Relaxed structures from a DFT study of these cases:
- a 2-atom Co cluster on Ru(0001)
- a single Co adatom on Ru(0001)
- a 3-atom Co cluster on Ru(0001)
- a 4-atom Co cluster on Ru(0001)
- a 5-atom Co cluster on Ru(0001)
- a 6-atom Co cluster on Ru(0001)

They can include metastable forms and reference structures, such as a clean host or a free molecule. Learned potentials proposed many of the starting structures, and made any amorphous part.

A slab (CoRu64, net moment 3.2 μB), relaxed in r2SCAN+rVV10 with the first 32 atoms held:
65
Lattice="10.7864 0 0 5.3932 9.3413 0 0 0 24.9" pbc="T T F"
Ru 0 0 2
Ru 2.697 0 2
Ru 5.393 0 2
Ru 8.09 0 2
Ru 1.348 2.335 2
Ru 4.045 2.335 2
Ru 6.742 2.335 2
Ru 9.438 2.335 2
Ru 2.697 4.671 2
Ru 5.393 4.671 2
Ru 8.09 4.671 2
Ru 10.786 4.671 2
Ru 4.045 7.006 2
Ru 6.742 7.006 2
Ru 9.438 7.006 2
Ru 12.135 7.006 2
Ru 2.697 1.557 4.127
Ru 5.393 1.557 4.127
Ru 8.09 1.557 4.127
Ru 10.786 1.557 4.127
Ru 4.045 3.892 4.127
Ru 6.742 3.892 4.127
Ru 9.438 3.892 4.127
Ru 12.135 3.892 4.127
Ru 5.393 6.228 4.127
Ru 8.09 6.228 4.127
Ru 10.786 6.228 4.127
Ru 13.483 6.228 4.127
Ru 6.742 8.563 4.127
Ru 9.438 8.563 4.127
Ru 12.135 8.563 4.127
Ru 14.831 8.563 4.127
Ru 0 0.001 6.247
Ru 2.697 0 6.246
Ru 8.089 0 6.246
Ru 1.348 2.335 6.247
Ru 4.047 2.331 6.24
Ru 6.739 2.331 6.24
Ru 9.439 2.335 6.248
Ru 8.093 4.675 6.24
Ru 10.786 4.671 6.246
Ru 13.48 4.675 6.24
Ru 6.747 7.007 6.24
Ru 14.826 7.007 6.24
Ru 5.393 4.671 6.257
Ru 9.44 7.007 6.261
Ru 12.133 7.007 6.261
Ru 10.786 9.339 6.261
Ru 2.703 1.568 8.306
Ru 5.393 1.558 8.316
Ru 8.084 1.568 8.306
Ru 10.786 1.557 8.3
Ru 3.967 3.848 8.335
Ru 6.819 3.848 8.335
Ru 9.426 3.892 8.306
Ru 12.147 3.892 8.306
Ru 8.088 6.227 8.316
Ru 10.787 6.221 8.309
Ru 13.484 6.227 8.316
Ru 5.393 6.317 8.335
Ru 6.735 8.552 8.306
Ru 9.432 8.567 8.309
Ru 12.141 8.566 8.309
Ru 14.838 8.552 8.306
Co 5.394 4.671 10.108

A slab (CoRu64, net moment 3.2 μB), relaxed in r2SCAN+rVV10 with the first 32 atoms held:
65
Lattice="10.7864 0 0 5.3932 9.3413 0 0 0 24.9" pbc="T T F"
Ru 0 0 2
Ru 2.697 0 2
Ru 5.393 0 2
Ru 8.09 0 2
Ru 1.348 2.335 2
Ru 4.045 2.335 2
Ru 6.742 2.335 2
Ru 9.438 2.335 2
Ru 2.697 4.671 2
Ru 5.393 4.671 2
Ru 8.09 4.671 2
Ru 10.786 4.671 2
Ru 4.045 7.006 2
Ru 6.742 7.006 2
Ru 9.438 7.006 2
Ru 12.135 7.006 2
Ru 2.697 1.557 4.127
Ru 5.393 1.557 4.127
Ru 8.09 1.557 4.127
Ru 10.786 1.557 4.127
Ru 4.045 3.892 4.127
Ru 6.742 3.892 4.127
Ru 9.438 3.892 4.127
Ru 12.135 3.892 4.127
Ru 5.393 6.228 4.127
Ru 8.09 6.228 4.127
Ru 10.786 6.228 4.127
Ru 13.483 6.228 4.127
Ru 6.742 8.563 4.127
Ru 9.438 8.563 4.127
Ru 12.135 8.563 4.127
Ru 14.831 8.563 4.127
Ru 2.697 0 6.246
Ru 5.394 0.001 6.248
Ru 8.091 0 6.246
Ru 1.347 2.331 6.24
Ru 4.046 2.335 6.248
Ru 6.741 2.335 6.247
Ru 9.441 2.331 6.24
Ru 2.7 4.675 6.24
Ru 5.394 4.671 6.246
Ru 8.087 4.675 6.24
Ru 9.434 7.007 6.24
Ru 12.14 7.007 6.24
Ru 10.787 4.671 6.256
Ru 4.047 7.008 6.261
Ru 6.74 7.008 6.261
Ru 5.394 9.339 6.261
Ru 2.69 1.569 8.306
Ru 5.394 1.557 8.3
Ru 8.097 1.569 8.307
Ru 10.787 1.559 8.316
Ru 9.36 3.847 8.335
Ru 12.214 3.847 8.335
Ru 4.032 3.893 8.306
Ru 6.755 3.893 8.306
Ru 5.394 6.22 8.309
Ru 8.091 6.227 8.316
Ru 13.482 6.227 8.316
Ru 10.787 6.319 8.335
Ru 6.749 8.567 8.309
Ru 9.445 8.552 8.306
Ru 12.129 8.552 8.306
Ru 14.825 8.567 8.309
Co 10.787 4.67 10.105

A slab (CoRu64, net moment 2.6 μB), relaxed in RPBE with the first 32 atoms held:
65
Lattice="10.9376 0 0 5.4688 9.4723 0 0 0 25.2491" pbc="T T F"
Ru 0 0 2.028
Ru 2.735 0 2.028
Ru 5.469 0 2.028
Ru 8.203 0 2.028
Ru 1.367 2.368 2.028
Ru 4.102 2.368 2.028
Ru 6.837 2.368 2.028
Ru 9.57 2.368 2.028
Ru 2.735 4.737 2.028
Ru 5.469 4.737 2.028
Ru 8.203 4.737 2.028
Ru 10.937 4.737 2.028
Ru 4.102 7.104 2.028
Ru 6.836 7.104 2.028
Ru 9.57 7.104 2.028
Ru 12.305 7.104 2.028
Ru 2.735 1.579 4.185
Ru 5.469 1.579 4.185
Ru 8.203 1.579 4.185
Ru 10.937 1.579 4.185
Ru 4.102 3.947 4.185
Ru 6.836 3.947 4.185
Ru 9.57 3.947 4.185
Ru 12.305 3.947 4.185
Ru 5.469 6.315 4.185
Ru 8.203 6.315 4.185
Ru 10.937 6.315 4.185
Ru 13.672 6.315 4.185
Ru 6.837 8.683 4.185
Ru 9.57 8.683 4.185
Ru 12.305 8.683 4.185
Ru 15.039 8.683 4.185
Ru 2.734 0 6.333
Ru 5.469 0 6.333
Ru 8.204 0 6.333
Ru 1.366 2.366 6.327
Ru 4.102 2.368 6.333
Ru 6.836 2.368 6.333
Ru 9.571 2.366 6.328
Ru 2.736 4.738 6.327
Ru 5.469 4.737 6.333
Ru 8.202 4.738 6.327
Ru 10.938 4.736 6.339
Ru 4.106 7.107 6.346
Ru 6.832 7.107 6.346
Ru 9.568 7.105 6.328
Ru 12.307 7.105 6.328
Ru 5.469 9.467 6.346
Ru 2.728 1.592 8.419
Ru 5.469 1.579 8.412
Ru 8.21 1.592 8.419
Ru 10.938 1.573 8.426
Ru 4.087 3.946 8.419
Ru 6.851 3.946 8.419
Ru 5.469 6.307 8.421
Ru 8.198 6.318 8.426
Ru 13.677 6.318 8.426
Ru 6.843 8.687 8.421
Ru 9.579 8.67 8.419
Ru 12.296 8.67 8.419
Ru 15.033 8.687 8.421
Ru 9.486 3.898 8.459
Ru 12.39 3.898 8.459
Ru 10.938 6.413 8.459
Co 10.938 4.736 10.17

A slab (Co2Ru64, net moment 5.8 μB), relaxed in r2SCAN+rVV10 with the first 32 atoms held:
66
Lattice="10.7864 0 0 5.3932 9.3413 0 0 0 24.9" pbc="T T F"
Ru 0 0 2
Ru 2.697 0 2
Ru 5.393 0 2
Ru 8.09 0 2
Ru 1.348 2.335 2
Ru 4.045 2.335 2
Ru 6.742 2.335 2
Ru 9.438 2.335 2
Ru 2.697 4.671 2
Ru 5.393 4.671 2
Ru 8.09 4.671 2
Ru 10.786 4.671 2
Ru 4.045 7.006 2
Ru 6.742 7.006 2
Ru 9.438 7.006 2
Ru 12.135 7.006 2
Ru 2.697 1.557 4.127
Ru 5.393 1.557 4.127
Ru 8.09 1.557 4.127
Ru 10.786 1.557 4.127
Ru 4.045 3.892 4.127
Ru 6.742 3.892 4.127
Ru 9.438 3.892 4.127
Ru 12.135 3.892 4.127
Ru 5.393 6.228 4.127
Ru 8.09 6.228 4.127
Ru 10.786 6.228 4.127
Ru 13.483 6.228 4.127
Ru 6.742 8.563 4.127
Ru 9.438 8.563 4.127
Ru 12.135 8.563 4.127
Ru 14.831 8.563 4.127
Ru 0.005 0.004 6.244
Ru 8.082 0.005 6.234
Ru 1.351 2.333 6.248
Ru 9.435 2.338 6.239
Ru 2.699 4.67 6.248
Ru 8.09 4.67 6.247
Ru 10.785 4.671 6.248
Ru 4.044 7 6.245
Ru 6.744 7.004 6.232
Ru 9.439 7.006 6.248
Ru 12.131 7.008 6.239
Ru 2.702 0.005 6.251
Ru 5.39 0.002 6.257
Ru 4.048 2.334 6.263
Ru 6.738 2.337 6.257
Ru 5.391 4.663 6.25
Ru 2.692 1.554 8.319
Ru 5.397 1.555 8.311
Ru 8.089 1.552 8.31
Ru 10.786 1.621 8.326
Ru 4.045 3.897 8.318
Ru 6.742 3.904 8.309
Ru 9.445 3.877 8.302
Ru 12.138 3.891 8.306
Ru 5.454 6.184 8.337
Ru 8.079 6.234 8.309
Ru 10.803 6.23 8.302
Ru 13.428 6.197 8.326
Ru 6.809 8.532 8.337
Ru 9.428 8.556 8.309
Ru 12.139 8.566 8.31
Ru 14.772 8.598 8.326
Co 4.126 7.039 10.166
Co 5.406 9.259 10.166

A slab (Co2Ru64, net moment 4.4 μB), relaxed in RPBE with the first 32 atoms held:
66
Lattice="10.9376 0 0 5.4688 9.4723 0 0 0 25.2491" pbc="T T F"
Ru 0 0 2.028
Ru 2.735 0 2.028
Ru 5.469 0 2.028
Ru 8.203 0 2.028
Ru 1.367 2.368 2.028
Ru 4.102 2.368 2.028
Ru 6.837 2.368 2.028
Ru 9.57 2.368 2.028
Ru 2.735 4.737 2.028
Ru 5.469 4.737 2.028
Ru 8.203 4.737 2.028
Ru 10.937 4.737 2.028
Ru 4.102 7.104 2.028
Ru 6.836 7.104 2.028
Ru 9.57 7.104 2.028
Ru 12.305 7.104 2.028
Ru 2.735 1.579 4.185
Ru 5.469 1.579 4.185
Ru 8.203 1.579 4.185
Ru 10.937 1.579 4.185
Ru 4.102 3.947 4.185
Ru 6.836 3.947 4.185
Ru 9.57 3.947 4.185
Ru 12.305 3.947 4.185
Ru 5.469 6.315 4.185
Ru 8.203 6.315 4.185
Ru 10.937 6.315 4.185
Ru 13.672 6.315 4.185
Ru 6.837 8.683 4.185
Ru 9.57 8.683 4.185
Ru 12.305 8.683 4.185
Ru 15.039 8.683 4.185
Ru 0.004 0.004 6.331
Ru 2.739 0.006 6.336
Ru 5.466 0.002 6.34
Ru 8.19 0.008 6.316
Ru 1.369 2.363 6.335
Ru 4.106 2.366 6.349
Ru 6.833 2.369 6.34
Ru 9.572 2.369 6.329
Ru 2.74 4.738 6.335
Ru 5.466 4.73 6.335
Ru 8.205 4.735 6.332
Ru 10.937 4.736 6.335
Ru 4.1 7.1 6.331
Ru 6.84 7.102 6.318
Ru 9.572 7.104 6.332
Ru 12.305 7.103 6.328
Ru 2.735 1.584 8.43
Ru 5.474 1.576 8.42
Ru 8.202 1.574 8.418
Ru 4.097 3.944 8.43
Ru 9.582 3.926 8.415
Ru 12.307 3.945 8.419
Ru 6.837 3.958 8.418
Ru 8.195 6.32 8.42
Ru 10.961 6.316 8.415
Ru 9.562 8.677 8.419
Ru 12.308 8.687 8.418
Ru 14.964 8.726 8.441
Ru 10.934 1.632 8.461
Ru 5.547 6.262 8.465
Ru 13.625 6.293 8.461
Ru 6.922 8.642 8.465
Co 4.249 7.146 10.249
Co 5.506 9.325 10.249

A slab (Co3Ru64, net moment 8.3 μB), relaxed in r2SCAN+rVV10 with the first 32 atoms held:
67
Lattice="10.7864 0 0 5.3932 9.3413 0 0 0 24.9" pbc="T T F"
Ru 0 0 2
Ru 2.697 0 2
Ru 5.393 0 2
Ru 8.09 0 2
Ru 1.348 2.335 2
Ru 4.045 2.335 2
Ru 6.742 2.335 2
Ru 9.438 2.335 2
Ru 2.697 4.671 2
Ru 5.393 4.671 2
Ru 8.09 4.671 2
Ru 10.786 4.671 2
Ru 4.045 7.006 2
Ru 6.742 7.006 2
Ru 9.438 7.006 2
Ru 12.135 7.006 2
Ru 2.697 1.557 4.127
Ru 5.393 1.557 4.127
Ru 8.09 1.557 4.127
Ru 10.786 1.557 4.127
Ru 4.045 3.892 4.127
Ru 6.742 3.892 4.127
Ru 9.438 3.892 4.127
Ru 12.135 3.892 4.127
Ru 5.393 6.228 4.127
Ru 8.09 6.228 4.127
Ru 10.786 6.228 4.127
Ru 13.483 6.228 4.127
Ru 6.742 8.563 4.127
Ru 9.438 8.563 4.127
Ru 12.135 8.563 4.127
Ru 14.831 8.563 4.127
Ru 2.705 0.005 6.246
Ru 8.079 0.007 6.246
Ru 10.786 0.011 6.235
Ru 1.348 2.334 6.244
Ru 9.436 2.334 6.244
Ru 2.699 4.671 6.245
Ru 5.394 4.658 6.246
Ru 8.088 4.67 6.244
Ru 10.787 4.671 6.249
Ru 6.751 7 6.235
Ru 9.437 7.007 6.245
Ru 12.136 7.008 6.245
Ru 14.821 7 6.239
Ru 5.393 0.003 6.259
Ru 4.048 2.333 6.259
Ru 6.737 2.333 6.261
Ru 2.694 1.559 8.314
Ru 5.392 1.556 8.31
Ru 8.092 1.555 8.313
Ru 10.784 1.606 8.334
Ru 4.04 3.895 8.312
Ru 6.741 3.896 8.313
Ru 9.435 3.89 8.306
Ru 12.138 3.891 8.306
Ru 5.402 6.165 8.326
Ru 8.131 6.201 8.334
Ru 10.787 6.231 8.306
Ru 13.449 6.208 8.337
Ru 6.8 8.597 8.325
Ru 9.439 8.56 8.314
Ru 12.134 8.557 8.312
Ru 14.781 8.602 8.326
Co 4.151 7.068 10.211
Co 6.652 7.083 10.23
Co 5.415 9.226 10.231

A slab (Co3Ru64, net moment 5.7 μB), relaxed in RPBE with the first 32 atoms held:
67
Lattice="10.9376 0 0 5.4688 9.4723 0 0 0 25.2491" pbc="T T F"
Ru 0 0 2.028
Ru 2.735 0 2.028
Ru 5.469 0 2.028
Ru 8.203 0 2.028
Ru 1.367 2.368 2.028
Ru 4.102 2.368 2.028
Ru 6.837 2.368 2.028
Ru 9.57 2.368 2.028
Ru 2.735 4.737 2.028
Ru 5.469 4.737 2.028
Ru 8.203 4.737 2.028
Ru 10.937 4.737 2.028
Ru 4.102 7.104 2.028
Ru 6.836 7.104 2.028
Ru 9.57 7.104 2.028
Ru 12.305 7.104 2.028
Ru 2.735 1.579 4.185
Ru 5.469 1.579 4.185
Ru 8.203 1.579 4.185
Ru 10.937 1.579 4.185
Ru 4.102 3.947 4.185
Ru 6.836 3.947 4.185
Ru 9.57 3.947 4.185
Ru 12.305 3.947 4.185
Ru 5.469 6.315 4.185
Ru 8.203 6.315 4.185
Ru 10.937 6.315 4.185
Ru 13.672 6.315 4.185
Ru 6.837 8.683 4.185
Ru 9.57 8.683 4.185
Ru 12.305 8.683 4.185
Ru 15.039 8.683 4.185
Ru 2.745 0.007 6.329
Ru 5.469 0.004 6.344
Ru 8.192 0.007 6.329
Ru 10.938 0.009 6.326
Ru 1.367 2.366 6.332
Ru 4.105 2.366 6.344
Ru 6.833 2.366 6.344
Ru 9.57 2.366 6.333
Ru 2.736 4.737 6.332
Ru 5.469 4.723 6.329
Ru 8.202 4.737 6.332
Ru 10.938 4.736 6.336
Ru 6.843 7.1 6.326
Ru 9.569 7.105 6.333
Ru 12.306 7.105 6.332
Ru 15.032 7.1 6.326
Ru 2.732 1.582 8.422
Ru 5.469 1.579 8.419
Ru 8.206 1.582 8.422
Ru 4.097 3.947 8.422
Ru 6.84 3.947 8.422
Ru 9.567 3.945 8.417
Ru 12.308 3.945 8.417
Ru 10.938 6.319 8.417
Ru 13.643 6.298 8.45
Ru 9.572 8.679 8.422
Ru 12.303 8.679 8.422
Ru 10.938 1.612 8.45
Ru 5.468 6.238 8.461
Ru 8.232 6.298 8.45
Ru 6.903 8.721 8.462
Ru 14.972 8.721 8.461
Co 4.269 7.201 10.345
Co 6.667 7.201 10.346
Co 5.468 9.278 10.346

A slab (Co4Ru64, net moment 10.4 μB), relaxed in r2SCAN+rVV10 with the first 32 atoms held:
68
Lattice="10.7864 0 0 5.3932 9.3413 0 0 0 24.9" pbc="T T F"
Ru 0 0 2
Ru 2.697 0 2
Ru 5.393 0 2
Ru 8.09 0 2
Ru 1.348 2.335 2
Ru 4.045 2.335 2
Ru 6.742 2.335 2
Ru 9.438 2.335 2
Ru 2.697 4.671 2
Ru 5.393 4.671 2
Ru 8.09 4.671 2
Ru 10.786 4.671 2
Ru 4.045 7.006 2
Ru 6.742 7.006 2
Ru 9.438 7.006 2
Ru 12.135 7.006 2
Ru 2.697 1.557 4.127
Ru 5.393 1.557 4.127
Ru 8.09 1.557 4.127
Ru 10.786 1.557 4.127
Ru 4.045 3.892 4.127
Ru 6.742 3.892 4.127
Ru 9.438 3.892 4.127
Ru 12.135 3.892 4.127
Ru 5.393 6.228 4.127
Ru 8.09 6.228 4.127
Ru 10.786 6.228 4.127
Ru 13.483 6.228 4.127
Ru 6.742 8.563 4.127
Ru 9.438 8.563 4.127
Ru 12.135 8.563 4.127
Ru 14.831 8.563 4.127
Ru 2.697 0.01 6.242
Ru 5.403 0.002 6.248
Ru 10.777 0.002 6.248
Ru 1.348 2.333 6.247
Ru 4.045 2.333 6.248
Ru 8.09 4.647 6.245
Ru 5.393 4.672 6.24
Ru 10.787 4.672 6.24
Ru 6.72 7.011 6.231
Ru 9.459 7.011 6.231
Ru 6.747 2.333 6.256
Ru 9.432 2.333 6.257
Ru 2.696 4.672 6.253
Ru 4.046 7.009 6.254
Ru 12.133 7.009 6.254
Ru 13.483 9.34 6.26
Ru 2.696 1.596 8.334
Ru 5.395 1.561 8.313
Ru 8.089 1.553 8.318
Ru 10.785 1.561 8.313
Ru 4.058 3.888 8.31
Ru 6.702 3.869 8.335
Ru 9.477 3.869 8.336
Ru 12.122 3.889 8.31
Ru 5.351 6.207 8.346
Ru 8.089 6.212 8.273
Ru 10.829 6.206 8.346
Ru 13.483 6.225 8.309
Ru 6.693 8.595 8.334
Ru 9.486 8.594 8.334
Ru 12.135 8.562 8.315
Ru 14.831 8.561 8.315
Co 8.087 4.767 10.22
Co 6.832 6.985 10.229
Co 9.347 6.983 10.228
Co 8.091 9.166 10.246

A slab (Co4Ru64, net moment 10.7 μB), relaxed in r2SCAN+rVV10 with the first 32 atoms held:
68
Lattice="10.7864 0 0 5.3932 9.3413 0 0 0 24.9" pbc="T T F"
Ru 0 0 2
Ru 2.697 0 2
Ru 5.393 0 2
Ru 8.09 0 2
Ru 1.348 2.335 2
Ru 4.045 2.335 2
Ru 6.742 2.335 2
Ru 9.438 2.335 2
Ru 2.697 4.671 2
Ru 5.393 4.671 2
Ru 8.09 4.671 2
Ru 10.786 4.671 2
Ru 4.045 7.006 2
Ru 6.742 7.006 2
Ru 9.438 7.006 2
Ru 12.135 7.006 2
Ru 2.697 1.557 4.127
Ru 5.393 1.557 4.127
Ru 8.09 1.557 4.127
Ru 10.786 1.557 4.127
Ru 4.045 3.892 4.127
Ru 6.742 3.892 4.127
Ru 9.438 3.892 4.127
Ru 12.135 3.892 4.127
Ru 5.393 6.228 4.127
Ru 8.09 6.228 4.127
Ru 10.786 6.228 4.127
Ru 13.483 6.228 4.127
Ru 6.742 8.563 4.127
Ru 9.438 8.563 4.127
Ru 12.135 8.563 4.127
Ru 14.831 8.563 4.127
Ru 0.01 0.006 6.242
Ru 5.384 0.006 6.242
Ru 8.09 0.015 6.239
Ru 6.742 2.334 6.246
Ru 9.439 2.334 6.246
Ru 2.697 4.66 6.241
Ru 5.392 4.672 6.246
Ru 10.788 4.672 6.245
Ru 4.058 6.999 6.238
Ru 6.741 7.007 6.246
Ru 9.44 7.007 6.246
Ru 12.122 6.999 6.237
Ru 2.697 0.004 6.258
Ru 1.352 2.333 6.258
Ru 4.042 2.334 6.258
Ru 8.09 4.671 6.25
Ru 2.697 1.557 8.309
Ru 5.399 1.556 8.314
Ru 8.09 1.594 8.347
Ru 10.781 1.556 8.314
Ru 4.047 3.899 8.314
Ru 6.739 3.891 8.307
Ru 9.442 3.89 8.308
Ru 12.133 3.898 8.313
Ru 5.425 6.21 8.347
Ru 8.09 6.232 8.308
Ru 10.757 6.21 8.346
Ru 13.483 6.164 8.316
Ru 6.738 8.559 8.314
Ru 9.443 8.559 8.314
Ru 12.081 8.595 8.318
Ru 14.886 8.595 8.318
Co 12.261 7.075 10.252
Co 14.703 7.074 10.252
Co 13.483 9.196 10.258
Co 13.48 7.773 12.099

A slab (Co4Ru64, net moment 7.8 μB), relaxed in RPBE with the first 32 atoms held:
68
Lattice="10.9376 0 0 5.4688 9.4723 0 0 0 25.2491" pbc="T T F"
Ru 0 0 2.028
Ru 2.735 0 2.028
Ru 5.469 0 2.028
Ru 8.203 0 2.028
Ru 1.367 2.368 2.028
Ru 4.102 2.368 2.028
Ru 6.837 2.368 2.028
Ru 9.57 2.368 2.028
Ru 2.735 4.737 2.028
Ru 5.469 4.737 2.028
Ru 8.203 4.737 2.028
Ru 10.937 4.737 2.028
Ru 4.102 7.104 2.028
Ru 6.836 7.104 2.028
Ru 9.57 7.104 2.028
Ru 12.305 7.104 2.028
Ru 2.735 1.579 4.185
Ru 5.469 1.579 4.185
Ru 8.203 1.579 4.185
Ru 10.937 1.579 4.185
Ru 4.102 3.947 4.185
Ru 6.836 3.947 4.185
Ru 9.57 3.947 4.185
Ru 12.305 3.947 4.185
Ru 5.469 6.315 4.185
Ru 8.203 6.315 4.185
Ru 10.937 6.315 4.185
Ru 13.672 6.315 4.185
Ru 6.837 8.683 4.185
Ru 9.57 8.683 4.185
Ru 12.305 8.683 4.185
Ru 15.039 8.683 4.185
Ru 2.735 0.009 6.327
Ru 5.478 0.003 6.333
Ru 10.928 0.003 6.333
Ru 1.368 2.365 6.336
Ru 4.1 2.365 6.337
Ru 6.844 2.368 6.345
Ru 9.563 2.368 6.345
Ru 2.735 4.736 6.337
Ru 5.467 4.733 6.33
Ru 8.203 4.711 6.324
Ru 10.939 4.734 6.33
Ru 6.813 7.11 6.309
Ru 9.594 7.11 6.309
Ru 12.304 7.107 6.341
Ru 15.04 7.107 6.341
Ru 13.672 9.47 6.35
Ru 5.472 1.592 8.425
Ru 8.203 1.573 8.431
Ru 10.935 1.592 8.425
Ru 4.112 3.942 8.42
Ru 12.294 3.942 8.42
Ru 8.203 6.31 8.372
Ru 13.672 6.315 8.419
Ru 12.3 8.683 8.426
Ru 15.044 8.683 8.426
Ru 2.734 1.585 8.455
Ru 6.803 3.931 8.464
Ru 9.604 3.931 8.465
Ru 5.434 6.296 8.456
Ru 10.972 6.296 8.456
Ru 6.778 8.698 8.46
Ru 9.628 8.698 8.46
Co 8.202 4.895 10.359
Co 7.003 7.088 10.371
Co 9.402 7.089 10.372
Co 8.203 9.188 10.38

A slab (Co4Ru64, net moment 8.2 μB), relaxed in RPBE with the first 32 atoms held:
68
Lattice="10.9376 0 0 5.4688 9.4723 0 0 0 25.2491" pbc="T T F"
Ru 0 0 2.028
Ru 2.735 0 2.028
Ru 5.469 0 2.028
Ru 8.203 0 2.028
Ru 1.367 2.368 2.028
Ru 4.102 2.368 2.028
Ru 6.837 2.368 2.028
Ru 9.57 2.368 2.028
Ru 2.735 4.737 2.028
Ru 5.469 4.737 2.028
Ru 8.203 4.737 2.028
Ru 10.937 4.737 2.028
Ru 4.102 7.104 2.028
Ru 6.836 7.104 2.028
Ru 9.57 7.104 2.028
Ru 12.305 7.104 2.028
Ru 2.735 1.579 4.185
Ru 5.469 1.579 4.185
Ru 8.203 1.579 4.185
Ru 10.937 1.579 4.185
Ru 4.102 3.947 4.185
Ru 6.836 3.947 4.185
Ru 9.57 3.947 4.185
Ru 12.305 3.947 4.185
Ru 5.469 6.315 4.185
Ru 8.203 6.315 4.185
Ru 10.937 6.315 4.185
Ru 13.672 6.315 4.185
Ru 6.837 8.683 4.185
Ru 9.57 8.683 4.185
Ru 12.305 8.683 4.185
Ru 15.039 8.683 4.185
Ru 0.01 0.006 6.33
Ru 2.734 0.005 6.343
Ru 5.459 0.006 6.33
Ru 8.203 0.011 6.328
Ru 1.371 2.366 6.343
Ru 4.098 2.366 6.343
Ru 6.836 2.366 6.331
Ru 9.57 2.366 6.332
Ru 2.734 4.725 6.33
Ru 5.467 4.738 6.331
Ru 8.203 4.736 6.335
Ru 10.94 4.738 6.331
Ru 4.111 7.099 6.328
Ru 6.834 7.105 6.331
Ru 9.573 7.105 6.332
Ru 12.295 7.099 6.328
Ru 2.734 1.579 8.419
Ru 5.473 1.581 8.423
Ru 10.934 1.581 8.423
Ru 4.105 3.95 8.423
Ru 6.833 3.945 8.417
Ru 9.574 3.945 8.417
Ru 12.301 3.95 8.423
Ru 8.203 6.319 8.418
Ru 6.836 8.678 8.423
Ru 9.571 8.678 8.423
Ru 8.203 1.612 8.462
Ru 13.672 6.237 8.453
Ru 5.498 6.298 8.461
Ru 10.908 6.298 8.462
Ru 12.237 8.722 8.453
Ru 15.107 8.722 8.453
Co 12.415 7.169 10.348
Co 14.928 7.169 10.348
Co 13.672 9.344 10.348
Co 13.671 7.894 12.146

A slab (Co5Ru64, net moment 13.1 μB), relaxed in r2SCAN+rVV10 with the first 32 atoms held:
69
Lattice="10.7864 0 0 5.3932 9.3413 0 0 0 24.9" pbc="T T F"
Ru 0 0 2
Ru 2.697 0 2
Ru 5.393 0 2
Ru 8.09 0 2
Ru 1.348 2.335 2
Ru 4.045 2.335 2
Ru 6.742 2.335 2
Ru 9.438 2.335 2
Ru 2.697 4.671 2
Ru 5.393 4.671 2
Ru 8.09 4.671 2
Ru 10.786 4.671 2
Ru 4.045 7.006 2
Ru 6.742 7.006 2
Ru 9.438 7.006 2
Ru 12.135 7.006 2
Ru 2.697 1.557 4.127
Ru 5.393 1.557 4.127
Ru 8.09 1.557 4.127
Ru 10.786 1.557 4.127
Ru 4.045 3.892 4.127
Ru 6.742 3.892 4.127
Ru 9.438 3.892 4.127
Ru 12.135 3.892 4.127
Ru 5.393 6.228 4.127
Ru 8.09 6.228 4.127
Ru 10.786 6.228 4.127
Ru 13.483 6.228 4.127
Ru 6.742 8.563 4.127
Ru 9.438 8.563 4.127
Ru 12.135 8.563 4.127
Ru 14.831 8.563 4.127
Ru 2.714 0.017 6.239
Ru 10.77 0.017 6.238
Ru 1.349 2.333 6.241
Ru 5.397 4.663 6.247
Ru 8.087 4.663 6.247
Ru 6.742 6.988 6.224
Ru 9.444 7.003 6.244
Ru 12.135 7.008 6.245
Ru 14.827 7.003 6.244
Ru 5.398 0.009 6.252
Ru 8.086 0.009 6.252
Ru 4.048 2.33 6.257
Ru 6.742 2.337 6.258
Ru 9.436 2.33 6.257
Ru 2.7 4.673 6.251
Ru 10.784 4.673 6.251
Ru 2.697 1.599 8.345
Ru 5.395 1.557 8.315
Ru 8.09 1.557 8.315
Ru 10.788 1.599 8.345
Ru 4.043 3.89 8.313
Ru 6.742 3.897 8.312
Ru 9.442 3.89 8.313
Ru 12.135 3.888 8.31
Ru 5.396 6.17 8.338
Ru 8.088 6.17 8.338
Ru 10.828 6.213 8.338
Ru 13.443 6.213 8.338
Ru 6.742 8.58 8.269
Ru 9.486 8.587 8.338
Ru 12.135 8.566 8.318
Ru 14.785 8.588 8.338
Co 6.743 7.106 10.246
Co 5.469 9.265 10.243
Co 8.014 9.266 10.243
Co 4.228 7.081 10.254
Co 9.258 7.08 10.254
